Relaxed structures from a DFT study of interstitial Mg at the threading screw (c-type) dislocation in GaN (P63mc)

They can include metastable forms and reference structures, such as a clean host or a free molecule. Learned potentials proposed many of the starting structures, and made any amorphous part.

The defect in the dipole's cell (Ga336MgN336, charge -1, net moment 1 μB), relaxed in r2SCAN:
673
Lattice="17.5781 -19.2567 2.5678 20.6375 19.2567 -2.5087 0 0 10.3674" pbc="T T T"
N 15.394 13.271 -1.417
N 16.976 10.515 -1.349
N 23.317 10.571 -1.291
N 24.899 13.344 -1.28
N 20.152 10.537 -1.245
N 18.573 13.282 -1.207
N 21.733 13.321 -1.16
N 20.135 16.074 -0.958
N 23.3 16.099 -0.988
Ga 13.751 8.686 -0.926
Ga 26.509 8.764 -0.852
Ga 15.352 11.431 -0.817
Ga 15.346 5.942 -0.661
Ga 16.945 8.689 -0.689
Ga 23.326 8.736 -0.65
Ga 24.921 11.494 -0.714
Ga 24.914 6.004 -0.648
Ga 20.14 8.707 -0.595
Ga 18.547 11.437 -0.627
Ga 21.733 11.469 -0.592
Ga 16.958 14.171 -0.603
Ga 18.544 5.955 -0.507
Ga 21.735 5.974 -0.502
Ga 20.135 14.204 -0.468
Ga 23.323 14.229 -0.504
Ga 16.955 3.21 -0.326
Ga 20.147 3.221 -0.275
Ga 23.33 3.242 -0.338
Ga 18.529 16.943 -0.262
N 4.247 3.24 -0.244
Ga 21.709 16.966 -0.228
Ga 12.198 0.466 0.026
Ga 15.386 0.469 -0.004
Ga 18.569 0.47 0.006
Ga 21.741 0.481 0.009
N 7.492 3.227 0.064
N 32.853 3.248 0.115
N 9.263 0.393 0.241
Ga 2.629 2.289 0.239
Ga 17.01 -2.28 0.328
Ga 23.378 -2.267 0.364
Ga 5.824 2.287 0.36
Ga 34.476 2.259 0.413
Ga 13.828 -2.275 0.491
N 9.049 5.938 0.502
N 31.246 5.987 0.545
Ga 26.551 -2.249 0.562
Ga 31.286 2.205 0.683
N 29.63 3.219 0.736
N 10.617 8.682 0.687
Ga 24.974 -5.028 0.763
N 8.949 -3.13 0.79
N 10.738 3.207 0.81
N 29.662 8.749 0.779
N 7.432 -5.903 0.938
Ga 12.247 -5.008 0.926
Ga 10.637 -2.233 0.95
Ga 9.048 2.384 0.876
Ga 7.389 5.026 0.877
Ga 32.884 5.035 0.925
N 12.221 5.931 0.969
N 28.075 5.98 0.996
N 13.794 8.675 1.029
N 31.412 -3.206 1.09
Ga 8.981 7.766 1.147
N 26.487 8.746 1.102
N 15.398 11.406 1.135
Ga 10.653 -7.747 1.17
Ga 28.131 -5.052 1.153
N 24.902 11.505 1.239
N 5.817 -3.152 1.326
N 15.373 5.907 1.296
N 24.909 5.959 1.307
N 16.969 8.666 1.265
N 23.318 8.722 1.303
N 18.572 11.424 1.324
N 17.019 14.141 1.347
Ga 29.741 -7.806 1.426
Ga 9.066 -4.968 1.381
Ga 29.7 -2.326 1.406
N 13.8 3.13 1.438
N 26.517 3.171 1.375
Ga 10.581 5.017 1.391
Ga 29.726 5.024 1.388
N 18.556 5.921 1.447
N 20.147 8.688 1.358
N 21.733 11.474 1.361
N 23.317 14.257 1.45
Ga 7.477 -7.747 1.524
N 34.571 -3.224 1.465
N 21.736 5.94 1.453
Ga 12.163 7.774 1.53
N 20.153 14.224 1.486
N 28.216 0.339 1.622
N 16.974 3.159 1.631
N 23.341 3.18 1.62
Ga 28.118 7.818 1.591
Ga 13.759 10.516 1.63
Ga 31.337 -5.061 1.653
N 7.164 -0.363 1.673
N 20.157 3.174 1.681
Ga 26.525 10.578 1.741
N 18.572 16.98 1.693
N 21.728 17.005 1.726
Ga 5.877 -5.017 1.798
N 32.981 -0.461 1.817
N 4.168 -0.384 1.812
Ga 15.35 7.769 1.833
Ga 15.381 13.229 1.809
Ga 7.399 -2.243 1.9
N 1.035 -0.408 1.853
N 36.098 -0.424 1.903
N 24.959 0.409 1.925
Ga 28.176 2.283 1.86
Ga 13.752 5.02 1.866
Ga 26.54 5.053 1.854
Ga 24.936 7.813 1.873
Ga 16.959 10.506 1.881
Ga 23.34 10.56 1.939
Ga 24.934 13.326 1.948
N 29.474 -0.39 1.953
N 12.252 0.289 1.981
N 15.414 0.394 1.951
N 18.587 0.416 1.961
N 21.769 0.422 1.965
Ga 18.551 7.778 1.996
Ga 21.747 7.795 2.011
Ga 20.156 10.525 1.988
Ga 18.575 13.24 2.028
Ga 32.958 -2.364 2.1
Ga 12.229 2.218 2.057
Ga 16.953 5.034 2.097
Ga 23.347 5.054 2.098
Ga 21.745 13.297 2.069
Ga 4.251 -2.273 2.195
N 2.615 2.355 2.196
Ga 20.152 5.044 2.167
Ga 23.33 16.061 2.24
N 15.406 -16.021 2.323
N 18.612 -16.019 2.261
N 17.017 -2.335 2.282
N 20.205 -2.328 2.258
N 23.401 -2.332 2.323
Ga 8.806 0.348 2.318
Ga 15.383 2.286 2.319
Ga 24.958 2.308 2.284
N 5.801 2.384 2.31
Ga 20.147 16.035 2.27
N 13.839 -2.357 2.443
Ga 18.569 2.297 2.398
Ga 21.761 2.305 2.396
N 34.444 2.339 2.375
N 17.001 -13.284 2.524
N 20.208 -13.286 2.521
N 18.612 -5.069 2.489
N 21.804 -5.07 2.527
N 26.62 -2.385 2.54
Ga 31.372 0.351 2.536
N 18.606 -10.547 2.62
N 17.013 -7.806 2.644
N 20.209 -7.81 2.621
N 15.421 -5.073 2.596
Ga 2.603 0.465 2.594
Ga 5.717 0.478 2.592
N 13.803 -13.268 2.704
N 23.419 -13.299 2.695
N 21.81 -10.554 2.688
N 15.409 -10.538 2.712
N 23.405 -7.816 2.75
N 24.994 -5.075 2.72
Ga 17.007 -0.452 2.703
Ga 26.549 -0.46 2.678
Ga 20.183 -0.447 2.699
Ga 23.367 -0.439 2.714
Ga 34.507 0.432 2.66
Ga 37.664 0.452 2.661
N 31.252 2.246 2.74
Ga 17.016 -16.973 2.81
N 13.817 -7.803 2.818
Ga 13.847 -0.456 2.759
N 8.963 2.273 2.834
N 7.418 5.057 2.83
N 25.007 -10.575 2.913
N 12.236 -5.08 2.878
N 10.683 -2.415 2.909
N 32.836 5.063 2.873
N 12.206 -10.518 2.95
N 26.584 -7.849 3.02
Ga 18.616 -3.2 2.98
Ga 21.798 -3.195 3.006
Ga 4.196 3.212 2.984
Ga 18.603 -14.221 3.074
N 10.614 -7.755 3.127
N 28.159 -5.174 3.107
Ga 15.446 -3.204 3.076
Ga 10.719 -0.529 3.114
N 9.027 7.756 3.104
Ga 15.418 -14.227 3.158
Ga 21.787 -14.224 3.155
Ga 20.196 -11.469 3.25
Ga 17.029 -5.955 3.215
Ga 20.205 -5.954 3.183
Ga 24.984 -3.185 3.164
Ga 17.014 -11.469 3.258
Ga 18.612 -8.712 3.268
Ga 21.79 -8.715 3.324
Ga 23.379 -5.956 3.301
N 9.014 -4.979 3.342
N 29.825 -2.713 3.324
Ga 7.373 3.178 3.277
Ga 32.828 3.162 3.29
Ga 13.832 -11.454 3.426
Ga 23.375 -11.48 3.406
Ga 15.433 -8.709 3.364
N 29.785 -7.835 3.382
Ga 13.856 -5.963 3.402
Ga 12.305 -3.231 3.378
N 10.625 4.965 3.353
N 29.646 5.011 3.352
Ga 24.959 -8.739 3.532
N 7.437 -7.74 3.48
N 12.203 7.74 3.488
N 28.073 7.81 3.543
Ga 12.242 -8.69 3.601
Ga 26.521 -6.01 3.59
N 31.421 -5.134 3.6
N 13.795 10.508 3.587
Ga 10.655 -11.452 3.732
Ga 10.658 -5.92 3.748
Ga 28.108 -3.36 3.659
Ga 8.976 5.918 3.727
N 26.492 10.579 3.694
N 5.849 -4.97 3.756
Ga 29.524 -0.941 3.841
N 27.977 2.233 3.829
N 13.796 4.979 3.824
N 26.47 5.045 3.806
Ga 31.284 5.952 3.771
N 15.38 7.75 3.789
N 24.902 7.809 3.826
N 16.98 10.511 3.834
N 15.408 13.259 3.762
Ga 9.066 -8.679 3.934
Ga 28.147 -8.735 3.855
N 7.433 -2.163 3.858
N 18.561 7.766 3.949
Ga 10.571 8.687 3.915
N 20.154 10.536 3.941
N 23.322 10.564 3.891
N 24.903 13.337 3.902
Ga 29.751 -6 4.003
Ga 9.082 -3.155 3.995
N 33.086 -2.454 4.024
N 12.24 2.176 4.001
Ga 10.562 3.134 4.002
Ga 29.637 3.185 4.03
N 21.735 7.787 3.963
Ga 29.703 8.736 4.005
N 18.573 13.283 3.982
N 21.736 13.318 4.023
N 4.261 -2.226 4.149
N 16.97 5.005 4.051
N 20.145 5.021 4.119
N 23.314 5.034 4.05
Ga 7.481 -5.918 4.165
N 24.884 2.269 4.235
Ga 12.153 5.923 4.196
Ga 28.109 5.98 4.211
N 20.142 16.072 4.224
N 23.304 16.095 4.195
Ga 31.387 -3.315 4.325
N 31.33 -0.402 4.27
N 15.383 2.245 4.272
N 21.731 2.27 4.348
Ga 13.752 8.684 4.258
Ga 26.521 8.741 4.326
N 18.56 2.262 4.351
Ga 15.357 11.426 4.366
N 2.649 0.506 4.545
N 5.851 0.54 4.524
Ga 15.346 5.941 4.523
Ga 24.926 5.99 4.534
Ga 16.947 8.686 4.495
Ga 23.333 8.729 4.532
Ga 24.927 11.485 4.467
Ga 5.9 -3.168 4.551
N 26.371 -0.541 4.621
N 34.503 0.488 4.602
N 37.683 0.497 4.614
Ga 26.511 3.254 4.603
Ga 20.143 8.705 4.59
Ga 18.548 11.437 4.559
Ga 21.737 11.466 4.591
Ga 16.954 14.174 4.592
Ga 34.595 -3.335 4.72
N 13.776 -0.505 4.715
N 16.976 -0.49 4.657
N 20.154 -0.486 4.652
N 23.306 -0.49 4.664
Ga 13.743 3.197 4.661
Ga 18.546 5.954 4.676
Ga 21.74 5.97 4.682
Ga 20.138 14.203 4.715
Ga 23.326 14.225 4.679
N 17.001 -16.913 4.769
Ga 23.334 3.234 4.847
N 18.598 -3.227 4.935
Ga 7.506 -0.398 4.91
Ga 27.952 0.493 4.903
N 4.242 3.24 4.941
Ga 16.956 3.209 4.858
Ga 20.149 3.219 4.908
Ga 18.537 16.945 4.916
N 18.598 -14.173 5.029
N 15.393 -3.227 5.032
N 21.8 -3.23 4.962
Ga 33.034 -0.698 4.984
Ga 4.258 -0.444 5.045
Ga 21.713 16.965 4.956
N 15.399 -14.182 5.114
N 21.795 -14.168 5.108
N 20.208 -5.968 5.137
N 25.013 -3.238 5.126
Ga 1.06 -0.458 5.081
Ga 36.095 -0.474 5.127
N 10.464 -0.4 5.095
N 17.002 -11.441 5.212
N 20.203 -11.44 5.203
N 18.606 -8.704 5.22
N 17.005 -5.963 5.168
Ga 12.198 0.465 5.209
Ga 15.386 0.468 5.179
Ga 18.569 0.469 5.189
Ga 21.738 0.477 5.192
Ga 24.885 0.494 5.159
N 7.491 3.228 5.248
N 15.404 -8.698 5.317
N 21.809 -8.711 5.278
N 23.412 -5.977 5.257
N 12.168 -3.196 5.34
N 32.785 3.335 5.274
N 23.404 -11.457 5.359
N 13.8 -11.437 5.379
N 13.797 -5.953 5.358
N 9.263 0.392 5.424
Ga 2.622 2.29 5.422
Ga 18.592 -16.051 5.49
N 25.007 -8.734 5.489
N 26.609 -5.983 5.548
Ga 17.01 -2.281 5.512
Ga 20.196 -2.28 5.486
Ga 23.384 -2.271 5.549
Ga 5.822 2.287 5.544
Ga 15.401 -16.066 5.561
N 12.2 -8.688 5.557
N 28.261 -3.203 5.636
Ga 30.518 0.573 5.623
Ga 34.39 2.282 5.601
N 10.607 -11.451 5.689
N 10.593 -5.92 5.707
Ga 18.612 -5.033 5.719
Ga 13.828 -2.277 5.675
N 9.049 5.941 5.686
N 31.216 6.032 5.732
Ga 17.004 -13.303 5.754
Ga 20.187 -13.298 5.75
N 28.195 -8.746 5.813
Ga 15.429 -5.031 5.827
Ga 21.797 -5.034 5.757
Ga 26.574 -2.264 5.768
Ga 13.822 -13.303 5.921
Ga 23.371 -13.307 5.923
Ga 15.422 -10.541 5.939
Ga 18.603 -10.545 5.85
Ga 21.788 -10.548 5.918
N 9.023 -8.681 5.889
Ga 17.019 -7.787 5.875
Ga 20.202 -7.79 5.851
N 10.617 8.69 5.871
Ga 13.835 -7.781 6.048
Ga 23.386 -7.795 5.98
N 29.797 -5.984 5.961
Ga 24.976 -5.031 5.951
N 8.95 -3.134 5.973
N 10.737 3.209 5.993
N 29.403 3.462 5.973
N 29.65 8.777 5.962
Ga 24.974 -10.565 6.143
N 7.434 -5.911 6.121
Ga 12.246 -5.012 6.109
Ga 10.636 -2.234 6.133
Ga 9.047 2.385 6.06
Ga 7.389 5.028 6.06
Ga 32.889 5.116 6.1
Ga 12.238 -10.533 6.175
Ga 31.165 2.703 6.215
N 12.22 5.935 6.152
N 27.987 6.09 6.16
N 13.792 8.682 6.213
Ga 26.564 -7.803 6.252
Ga 28.154 -5.029 6.343
N 31.429 -3.235 6.273
Ga 8.983 7.771 6.33
N 26.455 8.789 6.279
N 15.396 11.418 6.319
Ga 10.652 -7.755 6.352
N 16.966 8.672 6.448
N 24.889 11.522 6.421
N 5.819 -3.155 6.508
N 15.371 5.911 6.479
N 24.867 6.001 6.486
N 20.137 8.7 6.542
N 23.3 8.74 6.485
N 18.559 11.447 6.51
N 21.724 11.484 6.543
N 16.988 14.199 6.543
Ga 29.741 -7.809 6.611
Ga 9.066 -4.972 6.564
N 13.798 3.132 6.622
N 26.412 3.271 6.552
Ga 10.58 5.019 6.574
Ga 29.629 5.212 6.615
N 18.549 5.926 6.63
N 21.72 5.952 6.635
N 23.309 14.263 6.633
Ga 7.479 -7.756 6.707
N 34.567 -3.221 6.676
Ga 29.818 -2.311 6.739
Ga 12.162 7.778 6.713
N 20.145 14.232 6.668
Ga 31.356 -5.077 6.822
N 27.845 0.552 6.793
N 16.969 3.162 6.814
N 23.305 3.197 6.802
Ga 28.083 7.89 6.78
Ga 13.758 10.525 6.813
N 7.165 -0.365 6.855
N 33.031 -0.428 6.921
N 20.144 3.178 6.863
Ga 26.511 10.606 6.926
N 18.565 16.99 6.869
N 21.721 17.005 6.91
Ga 5.879 -5.021 6.981
N 1.044 -0.408 7.035
N 4.172 -0.386 6.995
Ga 13.75 5.023 7.05
Ga 26.494 5.121 7.042
Ga 15.347 7.773 7.016
Ga 15.376 13.238 6.999
Ga 7.4 -2.245 7.083
N 30.051 -0.452 7.131
N 36.13 -0.419 7.08
N 15.411 0.395 7.135
N 18.579 0.418 7.144
N 21.745 0.426 7.148
N 24.896 0.424 7.116
Ga 28.041 2.396 7.09
Ga 24.915 7.842 7.058
Ga 16.955 10.513 7.065
Ga 23.33 10.573 7.123
Ga 24.926 13.336 7.133
N 12.251 0.291 7.164
Ga 12.227 2.22 7.24
Ga 18.546 7.783 7.18
Ga 21.737 7.806 7.194
Ga 20.145 10.539 7.171
Ga 18.554 13.272 7.21
Ga 32.948 -2.297 7.281
Ga 16.949 5.037 7.28
Ga 20.143 5.048 7.35
Ga 23.328 5.068 7.28
Ga 21.736 13.304 7.253
N 18.598 -16.021 7.446
Ga 4.253 -2.274 7.378
N 20.202 -2.328 7.441
N 2.615 2.355 7.379
Ga 23.324 16.064 7.424
N 15.366 -16.029 7.522
N 17.016 -2.334 7.466
N 23.396 -2.329 7.507
Ga 8.807 0.348 7.5
Ga 15.38 2.287 7.502
Ga 24.919 2.328 7.461
N 5.801 2.383 7.493
Ga 20.134 16.039 7.453
N 13.839 -2.355 7.626
Ga 18.561 2.298 7.581
Ga 21.743 2.309 7.578
N 34.41 2.355 7.564
N 16.996 -13.286 7.709
N 20.206 -13.286 7.705
N 18.614 -5.069 7.672
N 21.807 -5.07 7.711
N 26.621 -2.339 7.739
N 18.607 -10.547 7.803
N 17.016 -7.803 7.827
N 20.211 -7.81 7.804
N 15.422 -5.071 7.78
Ga 34.538 0.419 7.826
Ga 2.609 0.465 7.777
Ga 5.719 0.477 7.776
Ga 37.681 0.455 7.849
N 23.42 -13.296 7.88
N 13.808 -13.238 7.875
N 21.811 -10.552 7.872
N 15.413 -10.529 7.891
N 23.409 -7.811 7.934
N 25.002 -5.064 7.905
Ga 13.845 -0.454 7.942
Ga 17.002 -0.451 7.886
Ga 20.171 -0.447 7.883
Ga 23.339 -0.435 7.898
Ga 26.522 -0.407 7.878
Ga 16.994 -16.972 7.995
N 13.819 -7.797 8.001
Mg 31.663 0.706 7.968
N 8.962 2.273 8.017
N 7.418 5.057 8.014
N 25.011 -10.565 8.098
N 12.206 -10.503 8.131
N 12.236 -5.076 8.061
N 10.682 -2.412 8.093
N 31.197 2.668 8.112
N 32.871 5.175 8.055
N 26.596 -7.821 8.206
Ga 18.615 -3.2 8.163
Ga 21.797 -3.195 8.188
Ga 4.196 3.212 8.167
Ga 15.407 -14.222 8.338
Ga 18.599 -14.222 8.257
Ga 21.786 -14.223 8.339
N 10.613 -7.746 8.309
N 28.191 -5.089 8.297
Ga 15.446 -3.203 8.259
Ga 24.99 -3.172 8.34
Ga 10.719 -0.527 8.298
N 9.028 7.757 8.288
Ga 17.014 -11.468 8.441
Ga 20.197 -11.468 8.433
Ga 17.03 -5.953 8.398
Ga 20.207 -5.954 8.367
Ga 15.436 -8.702 8.546
Ga 18.613 -8.712 8.451
Ga 21.794 -8.712 8.508
Ga 23.387 -5.95 8.485
N 9.013 -4.974 8.525
Ga 7.373 3.178 8.46
Ga 32.898 3.318 8.544
N 10.625 4.966 8.536
Ga 23.379 -11.475 8.589
Ga 13.838 -11.431 8.607
N 29.785 -7.816 8.568
Ga 13.857 -5.959 8.585
Ga 12.305 -3.228 8.561
N 29.6 5.163 8.56
Ga 24.969 -8.724 8.714
N 7.43 -7.727 8.664
N 29.895 -2.524 8.689
N 12.204 7.741 8.671
N 28.052 7.861 8.735
Ga 12.243 -8.677 8.784
Ga 26.55 -5.969 8.765
N 31.428 -5.114 8.776
N 13.794 10.51 8.769
Ga 10.65 -11.411 8.917
Ga 10.659 -5.913 8.932
N 5.845 -4.965 8.939
Ga 28.163 -3.249 8.851
Ga 8.977 5.918 8.911
N 26.483 10.598 8.88
Ga 28.15 -8.724 9.039
N 7.432 -2.161 9.042
N 27.985 2.337 9.034
N 13.796 4.98 9.007
N 26.456 5.085 9
Ga 31.29 6.002 8.956
N 15.38 7.752 8.972
N 24.893 7.825 9.012
Ga 9.063 -8.658 9.118
Ga 29.833 -0.617 9.125
Ga 29.651 3.311 9.148
N 18.559 7.769 9.132
N 21.731 7.791 9.146
Ga 10.572 8.687 9.099
Ga 29.753 -5.975 9.184
Ga 9.082 -3.151 9.178
N 33.004 -2.276 9.233
N 12.241 2.177 9.184
Ga 10.562 3.134 9.186
N 16.969 5.006 9.234
N 23.307 5.044 9.234
Ga 29.7 8.755 9.191
N 4.258 -2.225 9.333
N 20.142 5.023 9.303
Ga 7.479 -5.908 9.35
N 24.881 2.293 9.417
Ga 12.154 5.924 9.38
Ga 28.085 6.036 9.412
Ga 31.41 -3.321 9.527
N 15.383 2.246 9.456
N 18.56 2.263 9.535
N 21.73 2.274 9.533
Ga 5.898 -3.164 9.735
N 2.652 0.506 9.729
N 5.852 0.539 9.708
N 16.977 -0.489 9.841
N 20.156 -0.484 9.837
N 26.414 -0.476 9.843
N 34.531 0.488 9.793
N 37.691 0.497 9.802
Ga 13.743 3.197 9.845
Ga 26.506 3.278 9.783
Ga 34.539 -3.245 9.884
N 13.777 -0.503 9.898
N 23.312 -0.482 9.852
N 16.999 -16.91 9.952
N 31.344 0.447 9.958
Ga 28.055 0.514 9.998
N 18.598 -3.225 10.118
N 21.798 -3.228 10.145
Ga 7.507 -0.398 10.095
N 18.601 -14.171 10.212
N 15.393 -3.224 10.215
Ga 32.931 -0.514 10.244
Ga 4.26 -0.444 10.23
N 15.402 -14.17 10.294
N 21.796 -14.168 10.292
N 20.208 -5.966 10.321
N 25.001 -3.231 10.302
Ga 1.064 -0.46 10.267
Ga 36.101 -0.48 10.312
N 10.465 -0.399 10.278
Ga 24.893 0.514 10.33
N 17.005 -11.436 10.395
N 20.205 -11.44 10.386
N 18.608 -8.702 10.404
N 17.007 -5.958 10.351
N 23.411 -5.974 10.441
N 23.404 -11.457 10.542
N 15.41 -8.684 10.5
N 21.809 -8.711 10.462
N 13.799 -5.946 10.541
N 12.168 -3.193 10.524
N 13.816 -11.399 10.562
Ga 15.4 -16.059 10.732
Ga 18.593 -16.048 10.672
N 12.203 -8.672 10.74
N 25.005 -8.736 10.67
N 26.6 -5.991 10.722
Ga 20.195 -2.278 10.669
N 28.203 -3.234 10.803
Ga 17.01 -13.299 10.937
Ga 20.189 -13.297 10.934
N 10.609 -11.408 10.872
N 10.593 -5.913 10.891
Ga 18.613 -5.03 10.903
Ga 21.796 -5.032 10.94
Ga 18.607 -10.542 11.034
N 28.195 -8.743 10.997
Ga 20.204 -7.788 11.035
Ga 15.43 -5.028 11.011
Ga 23.371 -13.308 11.106
Ga 13.857 -13.25 11.117
Ga 15.435 -10.522 11.126
Ga 21.789 -10.547 11.101
N 9.02 -8.664 11.074
Ga 17.024 -7.78 11.059
N 29.793 -5.975 11.143
Ga 13.839 -7.772 11.233
Ga 23.386 -7.794 11.163
Ga 24.973 -10.567 11.325
Ga 12.245 -10.512 11.362
Ga 26.558 -7.808 11.433
